Relaxed structures from a DFT study of these cases:
- methoxo(methyl)bis(methylcyclopentadienyl)hafnium adsorbed on a full inhibitor layer of acetylacetone (enol) (bound by Hacac + OH* → C5H7O2* + H2O; 3.3 per nm²) on amorphous HfO2 with 6.7 OH per nm²
- the reaction [C5H7O2]* + Hf(MeCp)2Me(OMe) → Me* + [C5H7O2]Hf(MeCp)2(OMe)* (Hf(MeCp)2Me(OMe) = methoxo(methyl)bis(methylcyclopentadienyl)hafnium) at a full inhibitor layer of acetylacetone (enol) (bound by Hacac + OH* → C5H7O2* + H2O; 3.3 per nm²) on amorphous HfO2 with 6.7 OH per nm²
- the reaction O-H* + Hf(MeCp)2Me(OMe) → O-Hf(MeCp)2(OMe)* + CH4 (Hf(MeCp)2Me(OMe) = methoxo(methyl)bis(methylcyclopentadienyl)hafnium) at a full inhibitor layer of acetylacetone (enol) (bound by Hacac + OH* → C5H7O2* + H2O; 3.3 per nm²) on amorphous HfO2 with 6.7 OH per nm²
- the reaction O-H* + Hf(MeCp)2Me(OMe) → O-Hf(MeCp)2Me* + MeOH (Hf(MeCp)2Me(OMe) = methoxo(methyl)bis(methylcyclopentadienyl)hafnium) at a full inhibitor layer of acetylacetone (enol) (bound by Hacac + OH* → C5H7O2* + H2O; 3.3 per nm²) on amorphous HfO2 with 6.7 OH per nm²
- methoxo(methyl)bis(methylcyclopentadienyl)hafnium adsorbed on a full inhibitor layer of acetylacetone (enol) (bound by Hacac + OH* → C5H7O2* + H2O; 3.3 per nm²), less one molecule per cell, on amorphous HfO2 with 6.7 OH per nm²
- the reaction O-H* + Hf(MeCp)2Me(OMe) → O-Hf(MeCp)2(OMe)* + CH4 (Hf(MeCp)2Me(OMe) = methoxo(methyl)bis(methylcyclopentadienyl)hafnium) at a full inhibitor layer of acetylacetone (enol) (bound by Hacac + OH* → C5H7O2* + H2O; 3.3 per nm²), less one molecule per cell, on amorphous HfO2 with 6.7 OH per nm²
- the reaction O-H* + Hf(MeCp)2Me(OMe) → O-Hf(MeCp)2Me* + MeOH (Hf(MeCp)2Me(OMe) = methoxo(methyl)bis(methylcyclopentadienyl)hafnium) at a full inhibitor layer of acetylacetone (enol) (bound by Hacac + OH* → C5H7O2* + H2O; 3.3 per nm²), less one molecule per cell, on amorphous HfO2 with 6.7 OH per nm²
- the reaction [C5H7O2]* + Hf(MeCp)2Me(OMe) → Me* + [C5H7O2]Hf(MeCp)2(OMe)* (Hf(MeCp)2Me(OMe) = methoxo(methyl)bis(methylcyclopentadienyl)hafnium) at a full inhibitor layer of acetylacetone (enol) (bound by Hacac + OH* → C5H7O2* + H2O; 3.3 per nm²), less one molecule per cell, on amorphous HfO2 with 6.7 OH per nm²

They can include metastable forms and reference structures, such as a clean host or a free molecule. Learned potentials proposed many of the starting structures, and made any amorphous part.

A slab (C20H38Hf28O67), relaxed in r2SCAN+rVV10 with the first 49 atoms held:
153
Lattice="11.0452 0 0 -0.3012 10.8186 0 0 0 30" pbc="T T F"
H 3.936 6.808 6
O 4.147 7.473 6.655
H 0.503 1.544 7.021
H 2.618 3.776 7.005
O 1.034 0.885 7.479
O 1.971 3.436 7.627
H 6.892 8.544 7.691
O 1.544 9.102 7.87
O 9.528 8.735 8.066
Hf 3.057 7.979 8.209
H 4.377 10.627 8.22
O 2.018 6.307 8.3
O 4.565 9.685 8.312
O 6.901 8.257 8.61
Hf -0.088 9.996 8.559
O 10.165 4.413 8.75
Hf 2.333 1.742 8.914
O 4.261 1.958 8.916
Hf 1.026 4.792 8.981
H 6.879 6.044 8.958
O 9.872 0.572 9.287
O 6.962 5.309 9.578
O 7.571 2.533 9.751
Hf 8.725 8.243 9.782
O 1.72 0.124 9.932
Hf 5.617 9.168 10.042
O 1.548 3.061 10.13
Hf 8.717 4.309 10.109
O 3.958 7.954 10.117
Hf 5.618 2.347 10.356
O 9.403 6.454 10.389
O 10.53 9.066 10.431
O 5.564 0.263 10.567
Hf 8.797 1.012 10.78
O 7.66 9.826 10.836
O 0.983 5.385 10.872
O 5.046 4.194 10.951
O 6.887 7.56 10.973
O 9.74 2.813 11.216
Hf 6.206 5.764 11.69
O 1.466 8.172 11.661
Hf 0.733 10.249 11.7
Hf -0.152 6.857 11.828
Hf 0.517 3.438 11.92
O 7.726 4.499 11.956
O 4.279 2.079 12.061
O 6.846 1.814 12.203
Hf 3.387 7.977 12.179
O 5.192 9.052 12.168
O 9.988 0.181 12.236
O 1.02 1.5 12.361
O 4.183 6.153 12.369
O 10.279 5.048 12.574
O 2.797 10.192 12.606
Hf 5.176 0.313 12.691
Hf 4.037 3.957 12.791
O 9.398 8.116 12.777
Hf 7.347 8.695 12.787
O 2.043 4.136 13.151
O 6.78 6.867 13.496
Hf 7.408 3.175 13.605
O 5.778 4.328 13.608
O 6.665 10.448 13.593
O 0.44 9.907 13.706
O 0.407 6.863 13.891
Hf 10.732 1.07 13.965
O -0.07 3.152 14.157
O 8.818 1.752 14.3
O 3.008 8.119 14.275
Hf 10.247 5.132 14.549
O 4.38 0.213 14.643
O 3.78 2.815 14.571
O 8.285 4.753 14.711
Hf 10.112 8.597 14.697
Hf 2.222 10.127 14.704
O 7.935 8.697 14.879
Hf 1.861 3.337 15.034
O 1.501 1.236 15.082
O 6.507 1.862 15.153
H 4.964 6.686 15.241
Hf 7.904 0.188 15.292
O 3.22 5.313 15.303
O 9.617 10.5 15.32
Hf 7.502 6.642 15.435
Hf 1.842 6.859 15.37
O 9.565 6.813 15.572
O 0.775 4.982 15.823
O 0.953 8.661 15.843
Hf 4.711 1.765 15.971
O 5.462 6.5 16.055
O 6.075 10.306 16.623
H 6.374 3.988 16.717
O 5.437 3.704 16.751
O 3.149 0.197 16.854
O 2.972 3.146 16.9
Hf 4.069 5.142 17.076
O 7.541 5.167 17.067
H 0.475 0.302 17.342
O 8.568 0.864 17.345
O 2.758 6.87 17.292
O 7.884 7.785 17.359
H 4.052 9.252 17.641
H 0.828 9.567 17.707
H 2.57 2.954 17.757
H 5.275 8.036 17.933
C 6.022 9.977 17.861
C 2.499 0.342 17.959
H 2.583 7.456 18.029
O 5.095 1.576 18.135
H 8.667 3.018 18.122
C 8.203 5.066 18.145
C 0.829 10.602 18.053
C 4.938 9.032 18.229
C 8.709 7.435 18.253
H 9.599 9.368 18.295
C 8.275 0.479 18.516
C 8.92 6.124 18.683
C 8.188 3.733 18.794
O 5.286 5.893 18.759
C 6.913 10.442 18.82
H 7.156 3.389 18.91
O 2.939 4.624 18.905
C 9.485 8.511 18.953
C 3.033 0.985 19.08
C 4.337 1.502 19.137
H 0.432 10.69 19.06
H 9.965 1.559 19.294
H 10.465 8.141 19.257
H 4.714 9.043 19.297
H 9.571 5.948 19.529
C 9.145 0.947 19.659
H 8.697 3.741 19.756
H 8.947 8.831 19.849
H 6.766 10.142 19.85
H 2.432 1.001 19.979
C 5.071 6.188 19.971
C 2.892 5.077 20.091
H 6.602 7.66 20.082
H 9.55 0.087 20.194
H 5.065 3.085 20.344
H 8.554 1.52 20.375
C 4.893 2.009 20.435
H 0.818 5.222 20.491
H 5.865 1.539 20.605
C 3.884 5.88 20.655
C 6.19 6.866 20.705
H 1.486 3.621 20.751
C 1.684 4.685 20.89
H 6.997 6.145 20.855
H 4.234 1.822 21.281
H 3.781 6.19 21.686
H 5.873 7.258 21.67
H 1.788 4.914 21.949

A slab (C34H58Hf29O68), relaxed in r2SCAN+rVV10 with the first 49 atoms held:
189
Lattice="11.0452 0 0 -0.3012 10.8186 0 0 0 35" pbc="T T F"
H 3.936 6.808 6
O 4.147 7.473 6.655
H 0.503 1.544 7.021
H 2.618 3.776 7.005
O 1.034 0.885 7.479
O 1.971 3.436 7.627
H 6.892 8.544 7.691
O 1.544 9.102 7.869
O 9.528 8.735 8.066
Hf 3.057 7.979 8.209
H 4.377 10.627 8.22
O 2.018 6.307 8.3
O 4.565 9.685 8.311
O 6.901 8.257 8.61
Hf -0.088 9.996 8.559
O 10.165 4.413 8.75
Hf 2.333 1.742 8.914
O 4.261 1.958 8.916
Hf 1.026 4.792 8.981
H 6.879 6.044 8.958
O 9.872 0.572 9.287
O 6.962 5.309 9.578
O 7.571 2.533 9.751
Hf 8.725 8.243 9.782
O 1.72 0.124 9.932
Hf 5.617 9.168 10.042
O 1.548 3.061 10.13
Hf 8.717 4.309 10.109
O 3.958 7.954 10.117
Hf 5.618 2.347 10.356
O 9.403 6.454 10.389
O 10.53 9.066 10.431
O 5.564 0.263 10.567
Hf 8.797 1.012 10.78
O 7.66 9.826 10.836
O 0.983 5.385 10.872
O 5.046 4.194 10.951
O 6.887 7.56 10.973
O 9.74 2.813 11.216
Hf 6.206 5.764 11.69
O 1.466 8.172 11.661
Hf 0.733 10.249 11.7
Hf -0.152 6.857 11.828
Hf 0.517 3.438 11.92
O 7.726 4.499 11.956
O 4.279 2.079 12.061
O 6.846 1.814 12.203
Hf 3.387 7.977 12.179
O 5.192 9.052 12.168
O 9.992 0.182 12.235
O 1.023 1.502 12.36
O 4.175 6.15 12.364
O 10.272 5.044 12.569
O 2.799 10.195 12.611
Hf 5.175 0.314 12.688
Hf 4.034 3.958 12.787
O 9.391 8.12 12.764
Hf 7.341 8.697 12.785
O 2.042 4.149 13.162
O 6.77 6.868 13.498
Hf 7.402 3.175 13.61
O 5.774 4.331 13.606
O 6.662 10.455 13.592
O 0.444 9.908 13.706
O 0.405 6.863 13.88
Hf 10.735 1.071 13.963
O -0.065 3.149 14.159
O 8.819 1.753 14.295
O 3.014 8.115 14.275
Hf 10.234 5.127 14.542
O 4.385 0.224 14.644
O 3.783 2.828 14.571
O 8.272 4.734 14.746
Hf 10.106 8.595 14.681
Hf 2.224 10.137 14.705
O 7.924 8.699 14.872
Hf 1.864 3.344 15.047
O 1.506 1.232 15.08
O 6.512 1.878 15.18
Hf 7.907 0.188 15.287
O 9.615 10.498 15.315
O 3.193 5.273 15.395
Hf 7.477 6.643 15.433
Hf 1.845 6.862 15.362
O 9.539 6.809 15.522
H 4.924 6.976 15.555
O 0.751 4.991 15.823
O 0.929 8.644 15.839
Hf 4.706 1.78 15.978
O 5.499 6.571 16.225
O 6.121 10.262 16.633
O 3.16 0.162 16.839
O 5.403 3.72 16.847
H 6.333 4.008 16.802
O 2.981 3.056 16.909
O 7.542 5.23 17.143
Hf 3.982 5.132 17.176
O 2.869 7.033 17.208
O 8.594 0.873 17.343
O 7.976 7.805 17.337
H 0.502 0.325 17.366
H 2.574 2.799 17.743
H 4.068 9.359 17.737
H 0.815 9.559 17.659
H 8.938 3.05 17.934
H 2.659 7.639 17.918
H 5.201 8.047 17.924
C 6.076 9.954 17.874
C 2.53 0.28 17.961
C 8.44 5.097 18.031
C 0.849 10.579 18.05
O 5.128 1.505 18.128
C 8.911 7.464 18.119
H 9.663 9.443 18.247
C 4.963 9.056 18.273
H 1.427 4.754 18.361
C 9.265 6.146 18.423
C 8.323 0.473 18.513
C 8.54 3.76 18.667
C 2.417 4.799 18.838
C 6.979 10.417 18.822
H 7.537 3.398 18.916
C 9.591 8.559 18.873
C 3.101 0.847 19.1
C 4.41 1.352 19.149
H 10.067 5.96 19.124
H 0.468 10.636 19.067
H 6.807 7.407 19.197
H 10.58 8.261 19.209
H 10.056 1.496 19.285
O 5.065 5.555 19.259
H 4.79 9.064 19.348
H 2.563 3.886 19.435
H 9.172 3.77 19.552
H 2.409 5.622 19.555
C 9.192 0.949 19.657
H 8.982 8.816 19.745
H 1.215 7.438 19.812
H 6.844 10.114 19.852
H 2.527 0.804 20.016
H 9.531 0.097 20.248
C 5.748 5.861 20.244
C 6.674 7.038 20.207
H 8.62 1.596 20.324
H 0.35 4.435 20.333
H 6.022 1.377 20.533
C 5.005 1.766 20.46
H 5.079 2.858 20.467
H 3.787 7.381 20.464
H 7.635 6.772 20.648
C 1.631 7.804 20.738
H 6.244 7.829 20.831
C 3.003 7.781 21.086
H 4.409 1.439 21.314
C 0.188 4.598 21.39
H 9.951 6.408 21.436
H 2.303 2.699 21.49
C 5.725 5.167 21.519
C 0.921 8.359 21.83
H 0.878 1.736 21.878
H -0.144 8.527 21.878
O 3.399 4.96 21.955
H 6.689 5.107 22.013
C 10.495 5.649 21.977
C 1.522 2.546 22.235
C 4.657 4.777 22.275
C 0.729 3.794 22.43
C 3.151 8.304 22.39
Hf 1.841 6.112 22.556
C 1.854 8.654 22.846
H 4.934 9.39 22.865
H 5.111 7.636 22.964
H 1.987 2.219 23.166
C 4.425 8.465 23.152
C 10.61 5.533 23.384
H 4.42 3.125 23.58
C 4.873 4.12 23.606
C 0.343 4.377 23.654
H 1.624 9.055 23.824
H 5.929 4.023 23.851
H 10.171 6.192 24.12
H 4.234 8.505 24.225
H 4.356 4.689 24.382
O 2.438 6.235 24.403
H 0.632 4.023 24.633
C 2.166 6.456 25.742
H 2.034 7.527 25.952
H 1.25 5.938 26.06
H 2.992 6.092 26.365

A slab (C34H58Hf29O68), relaxed in r2SCAN+rVV10 with the first 49 atoms held:
189
Lattice="11.0452 0 0 -0.3012 10.8186 0 0 0 35" pbc="T T F"
H 3.936 6.808 6
O 4.147 7.473 6.655
H 0.503 1.544 7.021
H 2.618 3.776 7.005
O 1.034 0.885 7.479
O 1.971 3.436 7.627
H 6.892 8.544 7.691
O 1.544 9.102 7.869
O 9.528 8.735 8.066
Hf 3.057 7.979 8.209
H 4.377 10.627 8.22
O 2.018 6.307 8.3
O 4.565 9.685 8.311
O 6.901 8.257 8.61
Hf -0.088 9.996 8.559
O 10.165 4.413 8.75
Hf 2.333 1.742 8.914
O 4.261 1.958 8.916
Hf 1.026 4.792 8.981
H 6.879 6.044 8.958
O 9.872 0.572 9.287
O 6.962 5.309 9.578
O 7.571 2.533 9.751
Hf 8.725 8.243 9.782
O 1.72 0.124 9.932
Hf 5.617 9.168 10.042
O 1.548 3.061 10.13
Hf 8.717 4.309 10.109
O 3.958 7.954 10.117
Hf 5.618 2.347 10.356
O 9.403 6.454 10.389
O 10.53 9.066 10.431
O 5.564 0.263 10.567
Hf 8.797 1.012 10.78
O 7.66 9.826 10.836
O 0.983 5.385 10.872
O 5.046 4.194 10.951
O 6.887 7.56 10.973
O 9.74 2.813 11.216
Hf 6.206 5.764 11.69
O 1.466 8.172 11.661
Hf 0.733 10.249 11.7
Hf -0.152 6.857 11.828
Hf 0.517 3.438 11.92
O 7.726 4.499 11.956
O 4.279 2.079 12.061
O 6.846 1.814 12.203
Hf 3.387 7.977 12.179
O 5.192 9.052 12.168
O 9.993 0.178 12.234
O 1.017 1.506 12.363
O 4.192 6.156 12.363
O 10.262 5.04 12.601
O 2.795 10.191 12.608
Hf 5.169 0.315 12.691
Hf 4.023 3.959 12.799
O 9.415 8.129 12.763
Hf 7.369 8.716 12.753
O 2.03 4.138 13.159
O 6.85 6.859 13.458
Hf 7.4 3.172 13.594
O 5.772 4.342 13.619
O 6.672 10.453 13.563
O 0.444 9.903 13.703
O 0.403 6.853 13.885
Hf 10.747 1.075 13.971
O 8.823 1.774 14.242
O -0.055 3.149 14.212
O 3.05 8.098 14.271
O 3.745 2.762 14.529
O 4.404 0.15 14.647
Hf 10.226 5.114 14.578
Hf 10.128 8.608 14.689
Hf 2.221 10.113 14.717
O 7.944 8.719 14.839
O 8.24 4.74 14.881
O 1.52 1.198 15.084
O 6.47 1.835 15.107
Hf 1.88 3.336 15.083
H 4.845 7.501 15.18
Hf 7.904 0.224 15.253
O 3.258 5.266 15.267
O 9.616 10.511 15.315
Hf 7.497 6.734 15.386
Hf 1.862 6.824 15.355
O 9.549 6.825 15.553
O 0.78 5.017 15.831
O 5.419 7.067 15.839
O 0.957 8.628 15.818
Hf 4.636 1.723 15.964
H 6.352 3.672 16.288
O 5.418 3.652 16.522
O 3.214 0.087 16.847
Hf 4.496 5.443 16.786
O 6.303 10.291 16.753
O 2.951 3.006 16.907
O 8.606 1.268 17.123
O 6.773 5.672 17.23
O 2.921 6.957 17.159
O 8.08 7.941 17.331
H 0.556 0.279 17.429
H 0.872 9.497 17.653
H 2.595 2.767 17.768
H 2.847 7.562 17.9
C 2.591 0.209 17.977
H 5.545 8.163 18.011
C 6.459 10.061 18.004
O 5.159 1.529 18.105
C 0.912 10.501 18.076
H 7.491 3.188 18.153
C 8.552 0.892 18.329
C 7.491 5.299 18.259
C 8.681 7.434 18.305
H 10.681 7.978 18.542
C 5.519 9.075 18.609
H 4.501 9.47 18.56
C 8.471 6.113 18.77
H 9.555 9.308 18.821
C 7.404 10.698 18.8
H 9.921 2.456 18.862
C 7.216 3.972 18.863
H 6.153 3.848 19.05
C 4.057 5.089 19.001
C 9.723 8.25 18.998
C 3.168 0.79 19.104
C 4.477 1.303 19.14
H 0.563 10.514 19.104
H 4.093 4.012 19.203
H 3.039 5.418 19.24
C 9.463 1.578 19.316
H 10.253 0.888 19.617
H 9.049 5.759 19.614
H 5.766 8.859 19.648
H 4.726 5.562 19.731
H 7.783 3.846 19.784
H 1.293 7.417 19.932
H 7.449 10.438 19.85
H 2.623 0.712 20.036
H 9.782 8.033 20.067
H 8.926 1.861 20.223
H 3.919 7.414 20.317
H 6.178 1.625 20.385
C 5.094 1.611 20.476
C 1.827 8.069 20.605
H 4.758 2.602 20.801
C 3.221 8.085 20.788
H 0.068 5.839 21.098
H 4.779 0.888 21.229
H 2.451 4.582 21.215
H 6.574 6.367 21.218
C 1.265 9.051 21.461
H 0.214 9.266 21.59
C 3.521 9.068 21.764
H 6.267 4.808 21.954
C 0.595 5.559 21.998
C 1.838 4.871 22.058
C 6.509 5.85 22.18
H 4.505 9.299 22.15
C 2.317 9.693 22.159
O 4.233 6.332 22.529
H 2.43 0.962 22.59
H 7.475 5.903 22.681
C 5.4 6.45 22.995
Hf 2.224 7.222 22.964
C 2.473 0.004 23.12
H 4.09 3.775 23.159
C 0.16 5.785 23.318
C 2.164 4.669 23.417
H 10.322 6.333 23.61
H 1.259 10.711 23.704
H 3.318 0.044 23.811
C 3.352 3.937 23.946
C 1.138 5.26 24.194
C 5.68 7.088 24.214
O 1.023 8.3 24.15
H 3.055 2.96 24.336
H 6.703 7.142 24.56
O 3.421 7.543 24.724
H 3.836 4.484 24.759
C 4.66 7.561 25.035
H 1.113 5.302 25.273
C 0.613 8.187 25.47
H -0.16 7.41 25.597
H 0.181 9.137 25.814
H 1.449 7.935 26.139
C 4.969 8.122 26.391
H 4.592 9.145 26.449
H 6.034 8.111 26.615
H 4.43 7.545 27.145

A slab (C20H38Hf28O67), relaxed in r2SCAN+rVV10 with the first 49 atoms held:
153
Lattice="11.0452 0 0 -0.3012 10.8186 0 0 0 30" pbc="T T F"
H 3.936 6.808 6
O 4.147 7.473 6.655
H 0.503 1.544 7.021
H 2.618 3.776 7.005
O 1.034 0.885 7.479
O 1.971 3.436 7.627
H 6.892 8.544 7.691
O 1.544 9.102 7.87
O 9.528 8.735 8.066
Hf 3.057 7.979 8.209
H 4.377 10.627 8.22
O 2.018 6.307 8.3
O 4.565 9.685 8.312
O 6.901 8.257 8.61
Hf -0.088 9.996 8.559
O 10.165 4.413 8.75
Hf 2.333 1.742 8.914
O 4.261 1.958 8.916
Hf 1.026 4.792 8.981
H 6.879 6.044 8.958
O 9.872 0.572 9.287
O 6.962 5.309 9.578
O 7.571 2.533 9.751
Hf 8.725 8.243 9.782
O 1.72 0.124 9.932
Hf 5.617 9.168 10.042
O 1.548 3.061 10.13
Hf 8.717 4.309 10.109
O 3.958 7.954 10.117
Hf 5.618 2.347 10.356
O 9.403 6.454 10.389
O 10.53 9.066 10.431
O 5.564 0.263 10.567
Hf 8.797 1.012 10.78
O 7.66 9.826 10.836
O 0.983 5.385 10.872
O 5.046 4.194 10.951
O 6.887 7.56 10.973
O 9.74 2.813 11.216
Hf 6.206 5.764 11.69
O 1.466 8.172 11.661
Hf 0.733 10.249 11.7
Hf -0.152 6.857 11.828
Hf 0.517 3.438 11.92
O 7.726 4.499 11.956
O 4.279 2.079 12.061
O 6.846 1.814 12.203
Hf 3.387 7.977 12.179
O 5.192 9.052 12.168
O 9.981 0.178 12.241
O 1.01 1.499 12.363
O 4.199 6.157 12.354
O 10.262 5.046 12.595
O 2.792 10.186 12.6
Hf 5.174 0.314 12.687
Hf 4.036 3.968 12.817
O 9.419 8.126 12.771
Hf 7.369 8.714 12.753
O 2.035 4.094 13.145
O 6.835 6.863 13.463
Hf 7.426 3.164 13.586
O 5.793 4.316 13.627
O 6.674 10.447 13.56
O 0.448 9.913 13.707
O 0.411 6.852 13.889
Hf 10.739 1.074 13.975
O -0.076 3.152 14.188
O 8.819 1.747 14.288
O 3.065 8.121 14.287
O 4.398 0.153 14.633
O 3.755 2.753 14.568
Hf 10.231 5.118 14.57
Hf 10.14 8.604 14.694
Hf 2.228 10.107 14.711
O 7.94 8.724 14.845
O 8.253 4.729 14.864
O 1.504 1.235 15.103
O 6.493 1.792 15.1
Hf 1.877 3.328 15.059
O 3.323 5.338 15.056
H 4.84 7.345 15.127
Hf 7.903 0.169 15.274
O 9.629 10.497 15.326
Hf 7.49 6.726 15.394
Hf 1.871 6.815 15.353
O 9.544 6.824 15.552
O 0.806 5.008 15.79
O 5.367 6.942 15.841
O 0.987 8.636 15.813
Hf 4.701 1.703 15.955
H 6.421 3.728 16.278
O 5.489 3.626 16.488
O 6.107 10.256 16.649
Hf 4.391 5.307 16.718
O 3.184 0.183 16.839
O 3.012 3.392 16.921
O 6.894 5.611 17.168
H 0.528 0.172 17.325
O 8.52 0.99 17.258
O 2.727 6.591 17.277
O 8.006 7.965 17.314
H 2.54 3.471 17.765
H 4.178 9.066 17.763
H 0.942 9.48 17.797
H 7.937 3.178 17.947
C 6.114 9.964 17.899
C 2.545 0.315 17.958
H 2.238 6.105 17.972
O 5.112 1.616 18.1
C 7.68 5.262 18.143
C 0.894 10.536 18.067
H 5.485 7.986 18.194
C 8.677 7.48 18.257
C 8.311 0.599 18.445
C 5.083 8.989 18.363
H 9.708 9.323 18.48
C 7.535 3.886 18.681
C 8.622 6.125 18.653
H 6.486 3.626 18.806
O 4.51 5.274 18.82
C 7.023 10.496 18.807
O 1.663 4.71 19.013
C 9.586 8.393 19.024
C 3.087 0.946 19.074
C 4.382 1.476 19.12
H 9.884 1.9 19.11
H 0.491 10.668 19.067
H 10.558 7.915 19.169
H 9.275 5.782 19.444
H 4.852 9.104 19.422
C 9.202 1.16 19.526
H 8.084 3.772 19.614
H 6.94 10.206 19.847
H 9.782 0.351 19.976
H 2.504 0.936 19.985
H 9.168 8.605 20.013
C 4.315 5.565 20.054
C 1.901 4.894 20.222
H 5.996 6.869 20.21
H 8.61 1.608 20.326
C 4.956 1.914 20.436
H 6.02 1.678 20.458
H 4.847 2.999 20.519
H 0.181 3.788 20.835
C 3.131 5.384 20.75
C 5.528 6.07 20.787
H 6.267 5.267 20.856
C 0.785 4.617 21.206
H 4.446 1.455 21.281
H 0.138 5.498 21.258
H 3.159 5.597 21.811
H 5.292 6.424 21.789
H 1.145 4.405 22.213

A slab (C29H52Hf29O67), relaxed in r2SCAN+rVV10 with the first 49 atoms held:
177
Lattice="11.0452 0 0 -0.3012 10.8186 0 0 0 32.5" pbc="T T F"
H 3.936 6.808 6
O 4.147 7.473 6.655
H 0.503 1.544 7.021
H 2.618 3.776 7.005
O 1.034 0.885 7.479
O 1.971 3.436 7.627
H 6.892 8.544 7.691
O 1.544 9.102 7.869
O 9.528 8.735 8.066
Hf 3.057 7.979 8.209
H 4.377 10.627 8.22
O 2.018 6.307 8.3
O 4.565 9.685 8.312
O 6.901 8.257 8.61
Hf -0.088 9.996 8.559
O 10.165 4.413 8.75
Hf 2.333 1.742 8.914
O 4.261 1.958 8.916
Hf 1.026 4.792 8.981
H 6.879 6.044 8.958
O 9.872 0.572 9.287
O 6.962 5.309 9.578
O 7.571 2.533 9.751
Hf 8.725 8.243 9.782
O 1.72 0.124 9.932
Hf 5.617 9.168 10.042
O 1.548 3.061 10.13
Hf 8.717 4.309 10.109
O 3.958 7.954 10.117
Hf 5.618 2.347 10.356
O 9.403 6.454 10.389
O 10.53 9.066 10.431
O 5.564 0.263 10.567
Hf 8.797 1.012 10.78
O 7.66 9.826 10.836
O 0.983 5.385 10.872
O 5.046 4.194 10.951
O 6.887 7.56 10.973
O 9.74 2.813 11.216
Hf 6.206 5.764 11.69
O 1.466 8.172 11.661
Hf 0.733 10.249 11.7
Hf -0.152 6.857 11.828
Hf 0.517 3.438 11.92
O 7.726 4.499 11.956
O 4.279 2.079 12.061
O 6.846 1.814 12.203
Hf 3.387 7.977 12.179
O 5.192 9.052 12.168
O 9.976 0.179 12.26
O 1.013 1.496 12.359
O 4.185 6.155 12.378
O 10.285 5.043 12.596
O 2.797 10.202 12.606
Hf 5.131 0.315 12.682
Hf 7.367 8.686 12.745
Hf 4.056 3.938 12.821
O 9.419 8.115 12.771
O 2.066 4.099 13.155
O 6.81 6.869 13.475
O 6.666 10.459 13.492
Hf 7.423 3.198 13.587
O 5.798 4.374 13.598
O 0.442 9.925 13.721
O 0.397 6.858 13.905
Hf 10.762 1.083 13.984
O -0.039 3.156 14.183
O 8.846 1.782 14.275
O 3.003 8.11 14.262
O 3.847 2.77 14.612
Hf 10.254 5.139 14.58
O 4.412 0.171 14.663
Hf 10.123 8.623 14.705
Hf 2.237 10.116 14.737
O 8.285 4.769 14.769
O 7.942 8.75 14.81
H 5.055 6.271 15.037
Hf 7.868 0.19 15.123
O 1.53 1.223 15.098
O 6.525 1.93 15.054
Hf 1.923 3.323 15.061
O 3.224 5.255 15.303
Hf 7.5 6.68 15.423
Hf 1.862 6.84 15.37
O 9.597 10.54 15.396
O 9.554 6.866 15.613
O 0.784 4.978 15.837
O 0.966 8.647 15.828
O 5.48 6.341 15.91
Hf 4.828 1.677 16.045
O 6.211 10.817 16.645
H 6.476 3.924 16.78
O 3.181 0.08 16.877
O 3.047 3.111 16.922
O 5.547 3.662 16.871
H 6.055 9.923 16.973
Hf 4.137 5.119 17.071
O 7.711 5.36 17.227
O 7.401 8.023 17.188
H 0.495 0.128 17.257
O 2.735 6.793 17.286
H 2.681 2.924 17.797
H 0.833 9.429 17.772
C 2.488 0.241 17.959
C 0.815 10.489 18.035
H 2.575 7.345 18.053
H 9.115 9.868 18.12
C 8.124 8.004 18.23
O 5.076 1.521 18.254
C 8.267 5.564 18.345
H 9.342 3.758 18.632
O 5.149 6.314 18.602
C 8.599 6.835 18.832
C 8.452 9.346 18.818
H 7.548 9.955 18.897
O 3.186 4.525 18.968
H 0.379 10.646 19.017
C 2.965 0.917 19.085
C 4.272 1.422 19.213
H 7.678 3.707 19.198
C 8.571 4.335 19.153
H 5.314 8.844 19.371
H 10.969 1.89 19.524
C 4.705 6.836 19.67
H 9.152 6.91 19.759
H 8.95 9.278 19.784
H 2.312 0.953 19.948
H 0.06 8.228 19.934
C 2.951 5.166 20.044
H 9.365 1.401 20.102
C 5.4 8.077 20.147
H 8.918 4.568 20.16
H 6.465 7.869 20.266
C 10.394 1.621 20.419
H 0.925 4.658 20.377
C 3.623 6.331 20.408
H 5.049 2.919 20.504
C 4.772 1.863 20.561
H 2.185 9.721 20.612
H 5.678 1.303 20.805
C 1.874 4.597 20.918
C 0.512 8.28 20.914
O 10.974 0.526 21.06
H 10.371 2.494 21.081
H 2.07 3.537 21.093
H 4.986 8.455 21.081
H 3.328 6.838 21.316
C 1.637 9.064 21.271
H 4.036 1.721 21.351
H 7.721 10.658 21.368
H 1.781 5.127 21.863
H 8.2 8.107 22.033
H 10.327 6.871 22.125
C 0.109 7.562 22.064
C 8.132 10.315 22.308
H 8.317 2.208 22.49
Hf 10.656 10.015 22.471
C 1.933 8.839 22.634
C 8.405 8.97 22.648
H 3.546 10.23 22.891
C 0.968 7.92 23.127
C 8.82 0.328 23.381
C 8.655 1.811 23.448
H 3.918 8.574 23.363
C 3.134 9.338 23.365
H 1.989 0.805 23.47
H 9.584 2.318 23.717
C 1.045 0.485 23.925
C 8.953 8.962 23.956
H 0.915 7.554 24.143
H 0.478 1.393 24.156
H 7.909 2.08 24.201
H 2.913 9.578 24.405
C 9.035 10.301 24.397
H 9.262 8.09 24.511
H 1.291 0.012 24.882
H 9.423 10.632 25.349
